Relaxed structures from a DFT study of Co at the Σ17 (410)[001] symmetric tilt grain boundary in fcc Cu

They can include metastable forms and reference structures, such as a clean host or a free molecule. Learned potentials proposed many of the starting structures, and made any amorphous part.

A periodic cell (CoCu161, net moment 1.9 μB), relaxed in r2SCAN with the first 27 atoms held:
162
Lattice="5.3635 -7.3714 0 5.3635 7.3714 0 0 0 23.923" pbc="T T T"
Cu 3.576 -4.219 0
Cu 7.151 -4.219 0
Cu 1.788 -2.368 0
Cu 5.363 -2.368 0
Cu 8.939 -2.368 0
Cu 3.576 -0.563 0
Cu 7.151 -0.563 0
Cu 5.363 3.152 0
Cu 5.363 6.808 0
Cu 5.363 -5.794 1.153
Cu 3.576 1.577 1.153
Cu 7.151 1.577 1.153
Cu 1.788 -0.205 1.53
Cu 5.363 -0.205 1.53
Cu 8.939 -0.205 1.53
Cu 3.576 -2.046 1.851
Cu 7.151 -2.046 1.851
Cu 5.363 5.325 1.851
Cu 3.576 -2.046 22.072
Cu 7.151 -2.046 22.072
Cu 5.363 5.325 22.072
Cu 1.788 -0.205 22.393
Cu 5.363 -0.205 22.393
Cu 8.939 -0.205 22.393
Cu 5.363 -5.794 22.77
Cu 3.576 1.577 22.77
Cu 7.151 1.577 22.77
Cu 5.364 -3.661 2.194
Cu 3.576 3.71 2.195
Cu 7.151 3.71 2.195
Cu 1.788 2.005 2.736
Cu 5.364 2.005 2.736
Cu 8.94 2.005 2.735
Cu 5.364 -7.18 3.204
Cu 3.576 0.191 3.204
Cu 7.152 0.191 3.204
Cu 1.789 -1.551 3.612
Cu 5.366 -1.551 3.612
Cu 8.942 -1.552 3.612
Cu 3.578 -3.251 4.024
Cu 7.152 -3.252 4.024
Cu 5.365 4.12 4.024
Cu 5.365 -4.969 4.435
Cu 3.577 2.404 4.436
Cu 7.154 2.404 4.436
Cu 8.942 0.65 4.893
Cu 1.79 0.65 4.894
Cu 5.366 0.651 4.894
Cu 3.579 -1.098 5.351
Cu 7.157 -1.099 5.351
Cu 5.368 6.273 5.352
Cu 5.368 -2.826 5.776
Cu 3.58 4.546 5.776
Cu 7.157 4.546 5.776
Cu 3.582 -4.548 6.183
Cu 7.154 -4.548 6.183
Cu 5.369 2.825 6.182
Cu 5.368 -6.275 6.609
Cu 3.579 1.098 6.606
Cu 7.159 1.098 6.606
Cu 1.793 -0.651 7.067
Cu 5.37 -0.654 7.061
Cu 8.948 -0.651 7.067
Cu 3.584 -2.405 7.522
Cu 7.158 -2.405 7.522
Cu 5.371 4.969 7.523
Cu 5.371 -4.122 7.94
Cu 3.581 3.251 7.932
Cu 7.162 3.251 7.933
Cu 5.371 1.547 8.339
Cu 1.792 1.551 8.349
Cu 8.949 1.55 8.35
Cu 3.587 -0.193 8.75
Cu 7.157 -0.194 8.75
Cu 5.372 7.18 8.766
Cu 1.8 -2.007 9.223
Cu 5.372 -2.006 9.223
Cu 8.946 -2.008 9.224
Cu 5.373 3.651 9.748
Cu 3.585 -3.71 9.766
Cu 7.159 -3.711 9.765
Cu 5.372 -5.325 10.129
Cu 3.587 2.047 10.104
Cu 7.158 2.046 10.105
Cu 1.809 0.208 10.427
Cu 5.373 0.207 10.424
Cu 8.938 0.204 10.429
Cu 3.588 -1.575 10.807
Cu 7.158 -1.577 10.808
Cu 5.375 5.768 10.803
Co 5.373 -6.875 11.955
Cu 5.372 -3.153 11.963
Cu 3.592 0.566 11.958
Cu 7.154 0.565 11.959
Cu 1.804 2.372 11.959
Cu 5.372 2.377 11.959
Cu 8.941 2.37 11.96
Cu 3.581 4.225 11.964
Cu 7.165 4.223 11.963
Cu 3.586 -1.577 13.113
Cu 7.159 -1.577 13.114
Cu 5.374 5.771 13.121
Cu 1.807 0.211 13.49
Cu 5.372 0.208 13.494
Cu 8.939 0.208 13.489
Cu 5.372 -5.324 13.787
Cu 3.587 2.046 13.814
Cu 7.158 2.045 13.814
Cu 3.583 -3.711 14.156
Cu 7.16 -3.712 14.156
Cu 5.373 3.651 14.172
Cu 1.799 -2.005 14.698
Cu 5.371 -2.007 14.695
Cu 8.945 -2.007 14.697
Cu 3.586 -0.192 15.169
Cu 7.157 -0.193 15.168
Cu 5.371 7.182 15.155
Cu 5.372 1.546 15.582
Cu 8.95 1.55 15.572
Cu 1.792 1.55 15.573
Cu 5.371 -4.123 15.98
Cu 3.581 3.25 15.987
Cu 7.161 3.25 15.987
Cu 3.584 -2.404 16.398
Cu 7.157 -2.404 16.398
Cu 5.371 4.97 16.397
Cu 1.792 -0.65 16.856
Cu 5.369 -0.653 16.86
Cu 8.947 -0.65 16.855
Cu 5.369 -6.276 17.313
Cu 3.579 1.098 17.315
Cu 7.159 1.097 17.315
Cu 3.583 -4.547 17.738
Cu 7.155 -4.547 17.738
Cu 5.369 2.826 17.739
Cu 5.368 -2.826 18.145
Cu 3.579 4.546 18.145
Cu 7.156 4.546 18.145
Cu 3.579 -1.097 18.57
Cu 7.156 -1.097 18.57
Cu 5.367 6.274 18.57
Cu 1.791 0.65 19.028
Cu 8.943 0.65 19.028
Cu 5.367 0.651 19.027
Cu 5.366 -4.969 19.487
Cu 3.577 2.404 19.486
Cu 7.154 2.403 19.486
Cu 3.578 -3.25 19.898
Cu 7.152 -3.25 19.898
Cu 5.365 4.121 19.898
Cu 1.789 -1.551 20.309
Cu 5.365 -1.55 20.309
Cu 8.941 -1.551 20.309
Cu 5.365 -7.18 20.718
Cu 3.577 0.192 20.719
Cu 7.152 0.192 20.719
Cu 1.789 2.006 21.188
Cu 5.364 2.006 21.186
Cu 8.94 2.006 21.187
Cu 5.364 -3.661 21.727
Cu 3.576 3.71 21.727
Cu 7.152 3.711 21.727

A periodic cell (CoCu161, net moment 2 μB), relaxed in r2SCAN with the first 27 atoms held:
162
Lattice="5.3635 -7.3714 0 5.3635 7.3714 0 0 0 23.923" pbc="T T T"
Cu 3.576 -4.219 0
Cu 7.151 -4.219 0
Cu 1.788 -2.368 0
Cu 5.363 -2.368 0
Cu 8.939 -2.368 0
Cu 3.576 -0.563 0
Cu 7.151 -0.563 0
Cu 5.363 3.152 0
Cu 5.363 6.808 0
Cu 5.363 -5.794 1.153
Cu 3.576 1.577 1.153
Cu 7.151 1.577 1.153
Cu 1.788 -0.205 1.53
Cu 5.363 -0.205 1.53
Cu 8.939 -0.205 1.53
Cu 3.576 -2.046 1.851
Cu 7.151 -2.046 1.851
Cu 5.363 5.325 1.851
Cu 3.576 -2.046 22.072
Cu 7.151 -2.046 22.072
Cu 5.363 5.325 22.072
Cu 1.788 -0.205 22.393
Cu 5.363 -0.205 22.393
Cu 8.939 -0.205 22.393
Cu 5.363 -5.794 22.77
Cu 3.576 1.577 22.77
Cu 7.151 1.577 22.77
Cu 5.364 -3.662 2.195
Cu 3.576 3.71 2.195
Cu 7.152 3.71 2.195
Cu 1.788 2.005 2.735
Cu 5.364 2.005 2.736
Cu 8.94 2.005 2.735
Cu 5.364 -7.18 3.204
Cu 3.576 0.192 3.204
Cu 7.152 0.192 3.205
Cu 1.79 -1.551 3.612
Cu 5.366 -1.551 3.613
Cu 8.941 -1.551 3.612
Cu 3.578 -3.251 4.024
Cu 7.153 -3.252 4.024
Cu 5.365 4.12 4.024
Cu 5.366 -4.968 4.436
Cu 3.577 2.404 4.436
Cu 7.154 2.404 4.436
Cu 1.79 0.651 4.894
Cu 5.366 0.651 4.893
Cu 8.942 0.651 4.894
Cu 3.58 -1.098 5.352
Cu 7.156 -1.098 5.352
Cu 5.368 6.273 5.351
Cu 5.368 -2.825 5.778
Cu 3.58 4.546 5.776
Cu 7.156 4.546 5.776
Cu 3.582 -4.547 6.184
Cu 7.155 -4.547 6.184
Cu 5.369 2.824 6.183
Cu 5.369 -6.273 6.609
Cu 3.58 1.098 6.606
Cu 7.158 1.098 6.606
Cu 1.794 -0.651 7.065
Cu 5.371 -0.651 7.064
Cu 8.948 -0.651 7.065
Cu 3.583 -2.405 7.524
Cu 7.16 -2.404 7.524
Cu 5.371 4.967 7.522
Cu 5.372 -4.12 7.94
Cu 3.583 3.251 7.935
Cu 7.16 3.251 7.936
Cu 5.371 1.55 8.345
Cu 1.794 1.551 8.348
Cu 8.948 1.551 8.348
Cu 3.583 -0.192 8.751
Cu 7.162 -0.192 8.752
Cu 5.372 7.18 8.757
Cu 1.797 -2.006 9.223
Cu 5.373 -2.005 9.223
Cu 8.95 -2.006 9.223
Cu 3.584 -3.711 9.772
Cu 7.162 -3.711 9.771
Cu 5.372 3.66 9.763
Cu 5.373 -5.323 10.114
Cu 3.587 2.042 10.105
Cu 7.158 2.042 10.105
Cu 1.8 0.201 10.429
Cu 5.374 0.204 10.426
Cu 8.948 0.201 10.429
Cu 3.586 -1.574 10.806
Cu 7.161 -1.575 10.806
Cu 5.375 5.791 10.808
Cu 5.374 -6.813 11.958
Co 5.373 -3.147 11.97
Cu 3.59 0.562 11.958
Cu 7.157 0.562 11.958
Cu 1.804 2.357 11.958
Cu 5.373 2.374 11.959
Cu 8.941 2.357 11.959
Cu 3.577 4.218 11.961
Cu 7.168 4.219 11.963
Cu 3.586 -1.574 13.115
Cu 7.161 -1.575 13.115
Cu 5.372 5.789 13.113
Cu 1.798 0.203 13.489
Cu 5.373 0.206 13.491
Cu 8.947 0.203 13.489
Cu 5.373 -5.326 13.805
Cu 3.586 2.041 13.813
Cu 7.158 2.042 13.813
Cu 3.584 -3.712 14.148
Cu 7.159 -3.712 14.149
Cu 5.372 3.659 14.158
Cu 1.796 -2.006 14.697
Cu 5.372 -2.004 14.698
Cu 8.948 -2.006 14.698
Cu 3.582 -0.192 15.168
Cu 7.16 -0.192 15.168
Cu 5.371 7.179 15.163
Cu 5.371 1.549 15.576
Cu 1.794 1.55 15.574
Cu 8.948 1.551 15.573
Cu 5.371 -4.121 15.98
Cu 3.582 3.249 15.983
Cu 7.16 3.249 15.983
Cu 3.582 -2.404 16.396
Cu 7.159 -2.404 16.397
Cu 5.37 4.967 16.398
Cu 1.793 -0.651 16.857
Cu 8.946 -0.651 16.857
Cu 5.369 -0.65 16.857
Cu 5.369 -6.274 17.312
Cu 3.58 1.097 17.315
Cu 7.158 1.098 17.315
Cu 3.582 -4.546 17.737
Cu 7.155 -4.546 17.737
Cu 5.369 2.825 17.738
Cu 5.367 -2.825 18.143
Cu 3.579 4.546 18.144
Cu 7.155 4.546 18.144
Cu 3.579 -1.097 18.569
Cu 7.155 -1.097 18.569
Cu 5.367 6.274 18.57
Cu 1.79 0.651 19.027
Cu 5.367 0.651 19.028
Cu 8.943 0.651 19.027
Cu 5.366 -4.968 19.485
Cu 3.577 2.404 19.485
Cu 7.154 2.404 19.485
Cu 3.578 -3.25 19.898
Cu 7.153 -3.25 19.898
Cu 5.365 4.121 19.898
Cu 1.789 -1.551 20.309
Cu 5.365 -1.551 20.308
Cu 8.94 -1.551 20.308
Cu 5.365 -7.179 20.718
Cu 3.577 0.192 20.718
Cu 7.153 0.192 20.718
Cu 1.789 2.006 21.187
Cu 5.364 2.007 21.187
Cu 8.94 2.006 21.187
Cu 5.364 -3.661 21.727
Cu 3.576 3.71 21.727
Cu 7.152 3.71 21.727

A slab (CoCu161, net moment 1.9 μB), relaxed in r2SCAN with the first 27 atoms held:
162
Lattice="5.3635 -7.3714 0 5.3635 7.3714 0 0 0 35.94" pbc="T T F"
Cu 3.577 -2.036 16.774
Cu 7.152 -2.036 16.774
Cu 5.364 5.335 16.774
Cu 1.789 -0.191 17.088
Cu 5.364 -0.191 17.088
Cu 8.94 -0.191 17.088
Cu 5.364 -5.777 17.466
Cu 3.577 1.594 17.466
Cu 7.152 1.594 17.466
Cu 3.577 -4.198 18.611
Cu 7.152 -4.198 18.611
Cu 1.789 -2.352 18.621
Cu 5.364 -2.352 18.621
Cu 8.94 -2.352 18.621
Cu 3.577 -0.542 18.62
Cu 7.152 -0.542 18.62
Cu 5.364 3.173 18.611
Cu 5.364 6.829 18.62
Cu 5.364 -5.769 19.77
Cu 3.577 1.602 19.77
Cu 7.152 1.602 19.77
Cu 1.789 -0.186 20.148
Cu 5.364 -0.186 20.148
Cu 8.94 -0.186 20.148
Cu 3.577 -2.028 20.471
Cu 7.152 -2.028 20.471
Cu 5.364 5.343 20.471
Cu 5.374 -6.647 6.452
Cu 3.594 0.719 6.473
Cu 7.155 0.717 6.473
Cu 1.804 2.411 6.853
Cu 5.375 2.411 6.86
Cu 8.944 2.409 6.852
Cu 5.372 -3.248 7.246
Cu 3.59 4.131 7.258
Cu 7.158 4.131 7.259
Cu 3.587 -1.517 7.62
Cu 7.161 -1.519 7.62
Cu 5.375 5.856 7.626
Cu 1.796 0.188 8.025
Cu 5.374 0.19 8.036
Cu 8.951 0.187 8.026
Co 5.374 -5.404 8.512
Cu 3.584 1.978 8.529
Cu 7.163 1.977 8.529
Cu 3.587 -3.643 8.949
Cu 7.161 -3.643 8.949
Cu 5.374 3.727 8.95
Cu 1.8 -1.915 9.369
Cu 5.375 -1.919 9.362
Cu 8.951 -1.915 9.369
Cu 3.587 -0.196 9.805
Cu 7.161 -0.196 9.806
Cu 5.376 7.177 9.81
Cu 1.798 1.532 10.241
Cu 5.374 1.532 10.245
Cu 8.951 1.531 10.24
Cu 5.374 -4.097 10.678
Cu 3.587 3.27 10.68
Cu 7.161 3.27 10.68
Cu 3.585 -2.367 11.112
Cu 7.163 -2.366 11.112
Cu 5.374 5.001 11.114
Cu 1.797 -0.636 11.547
Cu 5.372 -0.638 11.541
Cu 8.948 -0.636 11.546
Cu 5.371 -6.266 11.988
Cu 3.583 1.101 11.989
Cu 7.159 1.101 11.989
Cu 3.583 -4.54 12.419
Cu 7.158 -4.539 12.419
Cu 5.371 2.829 12.422
Cu 5.37 -2.81 12.843
Cu 3.582 4.558 12.844
Cu 7.158 4.558 12.844
Cu 3.58 -1.079 13.275
Cu 7.157 -1.079 13.275
Cu 5.369 6.293 13.274
Cu 1.791 0.665 13.716
Cu 5.368 0.661 13.715
Cu 8.944 0.664 13.716
Cu 5.368 -4.959 14.173
Cu 3.579 2.411 14.172
Cu 7.156 2.411 14.172
Cu 3.579 -3.241 14.59
Cu 7.154 -3.241 14.589
Cu 5.367 4.131 14.59
Cu 1.791 -1.538 15.008
Cu 5.366 -1.538 15.009
Cu 8.942 -1.538 15.008
Cu 5.366 -7.164 15.417
Cu 3.578 0.207 15.417
Cu 7.154 0.207 15.417
Cu 1.79 2.018 15.88
Cu 5.365 2.017 15.877
Cu 8.941 2.019 15.88
Cu 5.365 -3.648 16.421
Cu 3.578 3.723 16.419
Cu 7.152 3.723 16.419
Cu 5.364 -3.642 20.821
Cu 3.576 3.729 20.821
Cu 7.152 3.73 20.82
Cu 1.789 2.025 21.355
Cu 5.365 2.025 21.355
Cu 8.941 2.025 21.355
Cu 5.365 -7.158 21.819
Cu 3.577 0.213 21.819
Cu 7.153 0.213 21.819
Cu 1.789 -1.532 22.236
Cu 5.365 -1.532 22.236
Cu 8.94 -1.532 22.236
Cu 3.577 -3.234 22.648
Cu 7.152 -3.234 22.648
Cu 5.364 4.138 22.648
Cu 5.365 -4.95 23.063
Cu 3.578 2.421 23.063
Cu 7.153 2.421 23.063
Cu 1.791 0.673 23.514
Cu 5.366 0.673 23.513
Cu 8.942 0.673 23.514
Cu 3.58 -1.072 23.967
Cu 7.155 -1.072 23.967
Cu 5.367 6.299 23.967
Cu 5.368 -2.804 24.403
Cu 3.581 4.567 24.403
Cu 7.156 4.567 24.403
Cu 3.582 -4.526 24.815
Cu 7.157 -4.525 24.815
Cu 5.37 2.846 24.815
Cu 5.37 -6.253 25.242
Cu 3.582 1.118 25.242
Cu 7.157 1.119 25.242
Cu 1.794 -0.625 25.691
Cu 5.37 -0.624 25.691
Cu 8.946 -0.625 25.691
Cu 3.583 -2.361 26.14
Cu 7.158 -2.361 26.14
Cu 5.37 5.011 26.14
Cu 5.37 -4.079 26.572
Cu 3.583 3.292 26.573
Cu 7.158 3.292 26.573
Cu 1.794 1.574 26.98
Cu 5.37 1.574 26.98
Cu 8.945 1.574 26.98
Cu 3.582 -0.177 27.397
Cu 7.157 -0.177 27.397
Cu 5.37 7.194 27.397
Cu 1.794 -1.97 27.903
Cu 5.369 -1.97 27.902
Cu 8.945 -1.97 27.903
Cu 3.582 -3.679 28.322
Cu 7.158 -3.679 28.322
Cu 5.37 3.693 28.322
Cu 5.369 -5.403 28.678
Cu 3.581 1.968 28.678
Cu 7.157 1.968 28.678
Cu 1.794 0.255 29.067
Cu 5.37 0.255 29.067
Cu 8.946 0.255 29.067
Cu 3.582 -1.431 29.455
Cu 7.157 -1.431 29.455
Cu 5.37 5.94 29.455

A slab (CoCu161, net moment 1.8 μB), relaxed in r2SCAN with the first 27 atoms held:
162
Lattice="5.3635 -7.3714 0 5.3635 7.3714 0 0 0 35.94" pbc="T T F"
Cu 3.577 -2.036 16.774
Cu 7.152 -2.036 16.774
Cu 5.364 5.335 16.774
Cu 1.789 -0.191 17.088
Cu 5.364 -0.191 17.088
Cu 8.94 -0.191 17.088
Cu 5.364 -5.777 17.466
Cu 3.577 1.594 17.466
Cu 7.152 1.594 17.466
Cu 3.577 -4.198 18.611
Cu 7.152 -4.198 18.611
Cu 1.789 -2.352 18.621
Cu 5.364 -2.352 18.621
Cu 8.94 -2.352 18.621
Cu 3.577 -0.542 18.62
Cu 7.152 -0.542 18.62
Cu 5.364 3.173 18.611
Cu 5.364 6.829 18.62
Cu 5.364 -5.769 19.77
Cu 3.577 1.602 19.77
Cu 7.152 1.602 19.77
Cu 1.789 -0.186 20.148
Cu 5.364 -0.186 20.148
Cu 8.94 -0.186 20.148
Cu 3.577 -2.028 20.471
Cu 7.152 -2.028 20.471
Cu 5.364 5.343 20.471
Cu 5.372 -6.659 6.471
Cu 3.591 0.711 6.47
Cu 7.162 0.722 6.472
Cu 1.8 2.403 6.856
Cu 5.376 2.406 6.859
Cu 8.95 2.406 6.859
Cu 5.377 -3.246 7.251
Cu 3.586 4.127 7.251
Cu 7.163 4.127 7.253
Cu 3.586 -1.52 7.618
Cu 7.162 -1.519 7.611
Cu 5.378 5.852 7.617
Cu 1.8 0.187 8.031
Cu 5.376 0.189 8.034
Cu 8.948 0.187 8.033
Cu 5.373 -5.4 8.529
Cu 3.589 1.972 8.527
Cu 7.162 1.976 8.53
Cu 3.589 -3.643 8.944
Co 7.164 -3.639 8.941
Cu 5.373 3.728 8.945
Cu 1.8 -1.92 9.368
Cu 5.373 -1.916 9.369
Cu 8.955 -1.916 9.368
Cu 3.586 -0.198 9.807
Cu 7.162 -0.198 9.803
Cu 5.377 7.175 9.806
Cu 1.801 1.534 10.242
Cu 5.375 1.531 10.245
Cu 8.948 1.531 10.246
Cu 5.373 -4.102 10.676
Cu 3.589 3.269 10.677
Cu 7.163 3.267 10.678
Cu 3.584 -2.371 11.112
Cu 7.162 -2.367 11.11
Cu 5.376 5.001 11.111
Cu 1.797 -0.636 11.544
Cu 5.371 -0.635 11.546
Cu 8.95 -0.635 11.545
Cu 5.372 -6.27 11.99
Cu 3.583 1.101 11.991
Cu 7.159 1.099 11.991
Cu 3.583 -4.541 12.421
Cu 7.159 -4.539 12.416
Cu 5.372 2.831 12.421
Cu 5.37 -2.813 12.842
Cu 3.582 4.559 12.842
Cu 7.157 4.558 12.842
Cu 3.581 -1.081 13.274
Cu 7.157 -1.08 13.275
Cu 5.369 6.29 13.274
Cu 1.792 0.663 13.716
Cu 5.367 0.663 13.717
Cu 8.944 0.662 13.716
Cu 5.368 -4.96 14.171
Cu 3.579 2.411 14.171
Cu 7.156 2.411 14.171
Cu 3.579 -3.241 14.59
Cu 7.154 -3.241 14.59
Cu 5.366 4.131 14.591
Cu 1.791 -1.539 15.007
Cu 5.366 -1.539 15.008
Cu 8.942 -1.539 15.007
Cu 5.366 -7.165 15.417
Cu 3.578 0.206 15.417
Cu 7.154 0.207 15.417
Cu 1.79 2.018 15.878
Cu 5.365 2.018 15.878
Cu 8.942 2.018 15.878
Cu 5.365 -3.649 16.42
Cu 3.577 3.722 16.42
Cu 7.153 3.723 16.419
Cu 5.364 -3.642 20.821
Cu 3.577 3.729 20.821
Cu 7.152 3.729 20.821
Cu 1.789 2.025 21.355
Cu 5.365 2.025 21.356
Cu 8.941 2.025 21.355
Cu 5.365 -7.158 21.819
Cu 3.577 0.213 21.819
Cu 7.153 0.213 21.819
Cu 1.789 -1.532 22.236
Cu 5.365 -1.532 22.236
Cu 8.94 -1.532 22.236
Cu 3.577 -3.234 22.648
Cu 7.152 -3.234 22.648
Cu 5.364 4.138 22.648
Cu 5.365 -4.95 23.063
Cu 3.577 2.421 23.063
Cu 7.153 2.421 23.063
Cu 1.791 0.673 23.514
Cu 5.367 0.673 23.514
Cu 8.942 0.673 23.514
Cu 3.579 -1.072 23.967
Cu 7.155 -1.072 23.967
Cu 5.367 6.299 23.967
Cu 5.368 -2.804 24.403
Cu 3.581 4.567 24.403
Cu 7.156 4.567 24.403
Cu 3.582 -4.525 24.816
Cu 7.157 -4.525 24.815
Cu 5.369 2.846 24.816
Cu 5.37 -6.253 25.243
Cu 3.582 1.118 25.243
Cu 7.157 1.118 25.243
Cu 1.794 -0.625 25.691
Cu 5.37 -0.625 25.691
Cu 8.946 -0.625 25.691
Cu 3.582 -2.361 26.14
Cu 7.158 -2.361 26.14
Cu 5.37 5.011 26.14
Cu 5.37 -4.079 26.573
Cu 3.582 3.292 26.573
Cu 7.158 3.292 26.573
Cu 1.794 1.574 26.98
Cu 5.369 1.574 26.98
Cu 8.945 1.574 26.98
Cu 3.582 -0.178 27.397
Cu 7.157 -0.178 27.397
Cu 5.37 7.194 27.397
Cu 1.794 -1.97 27.903
Cu 5.369 -1.97 27.903
Cu 8.945 -1.97 27.903
Cu 3.582 -3.679 28.322
Cu 7.158 -3.679 28.322
Cu 5.37 3.693 28.322
Cu 5.369 -5.403 28.678
Cu 3.581 1.968 28.678
Cu 7.157 1.968 28.678
Cu 1.794 0.255 29.067
Cu 5.37 0.255 29.067
Cu 8.946 0.255 29.067
Cu 3.582 -1.431 29.456
Cu 7.157 -1.431 29.455
Cu 5.369 5.94 29.456

A slab (CoCu161, net moment 1.9 μB), relaxed in r2SCAN with the first 27 atoms held:
162
Lattice="5.3635 -7.3714 0 5.3635 7.3714 0 0 0 35.94" pbc="T T F"
Cu 3.577 -2.036 16.774
Cu 7.152 -2.036 16.774
Cu 5.364 5.335 16.774
Cu 1.789 -0.191 17.088
Cu 5.364 -0.191 17.088
Cu 8.94 -0.191 17.088
Cu 5.364 -5.777 17.466
Cu 3.577 1.594 17.466
Cu 7.152 1.594 17.466
Cu 3.577 -4.198 18.611
Cu 7.152 -4.198 18.611
Cu 1.789 -2.352 18.621
Cu 5.364 -2.352 18.621
Cu 8.94 -2.352 18.621
Cu 3.577 -0.542 18.62
Cu 7.152 -0.542 18.62
Cu 5.364 3.173 18.611
Cu 5.364 6.829 18.62
Cu 5.364 -5.769 19.77
Cu 3.577 1.602 19.77
Cu 7.152 1.602 19.77
Cu 1.789 -0.186 20.148
Cu 5.364 -0.186 20.148
Cu 8.94 -0.186 20.148
Cu 3.577 -2.028 20.471
Cu 7.152 -2.028 20.471
Cu 5.364 5.343 20.471
Cu 5.374 -6.651 6.473
Cu 3.586 0.721 6.474
Cu 7.162 0.721 6.474
Cu 1.798 2.409 6.861
Cu 5.374 2.409 6.862
Cu 8.95 2.409 6.862
Cu 5.373 -3.243 7.256
Cu 3.586 4.128 7.256
Cu 7.161 4.128 7.256
Cu 3.586 -1.517 7.618
Cu 7.162 -1.517 7.618
Cu 5.374 5.854 7.618
Cu 1.798 0.188 8.033
Cu 5.373 0.188 8.033
Cu 8.949 0.188 8.033
Cu 5.374 -5.395 8.53
Cu 3.586 1.977 8.53
Cu 7.161 1.977 8.531
Cu 3.586 -3.641 8.947
Cu 7.162 -3.641 8.947
Cu 5.374 3.73 8.948
Cu 1.799 -1.916 9.367
Cu 5.375 -1.916 9.367
Cu 8.951 -1.916 9.367
Cu 3.586 -0.196 9.806
Cu 7.162 -0.196 9.806
Cu 5.374 7.176 9.806
Cu 1.798 1.533 10.245
Cu 5.374 1.533 10.245
Cu 8.949 1.533 10.245
Cu 5.374 -4.102 10.678
Cu 3.586 3.27 10.678
Cu 7.162 3.27 10.679
Cu 3.586 -2.369 11.11
Cu 7.161 -2.369 11.11
Cu 5.374 5.002 11.111
Cu 1.796 -0.636 11.544
Cu 5.372 -0.636 11.544
Cu 8.948 -0.636 11.544
Cu 5.371 -6.27 11.99
Cu 3.583 1.101 11.99
Cu 7.158 1.101 11.99
Cu 3.583 -4.54 12.421
Cu 7.158 -4.54 12.421
Cu 5.37 2.832 12.421
Cu 5.369 -2.812 12.842
Cu 3.581 4.559 12.842
Cu 7.157 4.559 12.842
Cu 3.58 -1.081 13.274
Cu 7.156 -1.081 13.274
Cu 5.368 6.291 13.274
Cu 1.792 0.663 13.716
Cu 5.367 0.662 13.716
Cu 8.943 0.663 13.716
Cu 5.367 -4.96 14.172
Cu 3.579 2.411 14.171
Cu 7.155 2.411 14.171
Cu 3.579 -3.241 14.59
Cu 7.154 -3.241 14.59
Cu 5.366 4.131 14.59
Cu 1.791 -1.538 15.007
Cu 5.366 -1.538 15.008
Cu 8.942 -1.538 15.007
Cu 5.366 -7.165 15.417
Cu 3.578 0.207 15.417
Cu 7.154 0.207 15.417
Cu 1.79 2.018 15.879
Cu 5.366 2.018 15.878
Cu 8.941 2.018 15.878
Cu 5.365 -3.649 16.419
Cu 3.577 3.722 16.419
Cu 7.153 3.723 16.419
Cu 5.364 -3.642 20.821
Cu 3.576 3.729 20.821
Cu 7.152 3.729 20.821
Cu 1.789 2.025 21.355
Cu 5.365 2.024 21.355
Cu 8.941 2.025 21.356
Cu 5.365 -7.157 21.819
Cu 3.576 0.213 21.818
Cu 7.153 0.213 21.819
Cu 1.789 -1.532 22.235
Cu 5.365 -1.531 22.235
Cu 8.941 -1.532 22.236
Cu 3.576 -3.234 22.647
Cu 7.153 -3.234 22.647
Cu 5.364 4.137 22.648
Cu 5.365 -4.949 23.067
Cu 3.578 2.42 23.063
Cu 7.152 2.42 23.062
Cu 1.791 0.673 23.513
Cu 5.366 0.672 23.514
Cu 8.942 0.674 23.514
Cu 3.578 -1.072 23.965
Cu 7.156 -1.071 23.966
Cu 5.367 6.3 23.966
Cu 5.369 -2.803 24.403
Cu 3.583 4.567 24.402
Cu 7.153 4.566 24.402
Cu 3.579 -4.525 24.817
Cu 7.159 -4.525 24.817
Cu 5.369 2.845 24.816
Cu 5.371 -6.252 25.244
Cu 3.584 1.116 25.242
Cu 7.154 1.116 25.241
Cu 1.793 -0.626 25.69
Cu 5.369 -0.629 25.693
Cu 8.947 -0.625 25.691
Cu 3.579 -2.359 26.139
Cu 7.161 -2.359 26.14
Cu 5.37 5.01 26.14
Co 5.371 -4.078 26.576
Cu 3.581 3.291 26.574
Cu 7.159 3.292 26.575
Cu 1.798 1.57 26.982
Cu 5.369 1.574 26.98
Cu 8.941 1.57 26.98
Cu 3.583 -0.178 27.398
Cu 7.155 -0.178 27.397
Cu 5.37 7.195 27.398
Cu 1.793 -1.971 27.904
Cu 5.367 -1.973 27.91
Cu 8.947 -1.971 27.903
Cu 3.582 -3.679 28.325
Cu 7.158 -3.679 28.324
Cu 5.37 3.693 28.323
Cu 5.369 -5.406 28.682
Cu 3.585 1.967 28.68
Cu 7.153 1.967 28.68
Cu 8.943 0.25 29.068
Cu 1.797 0.25 29.07
Cu 5.369 0.255 29.069
Cu 3.58 -1.431 29.459
Cu 7.158 -1.432 29.456
Cu 5.37 5.942 29.457
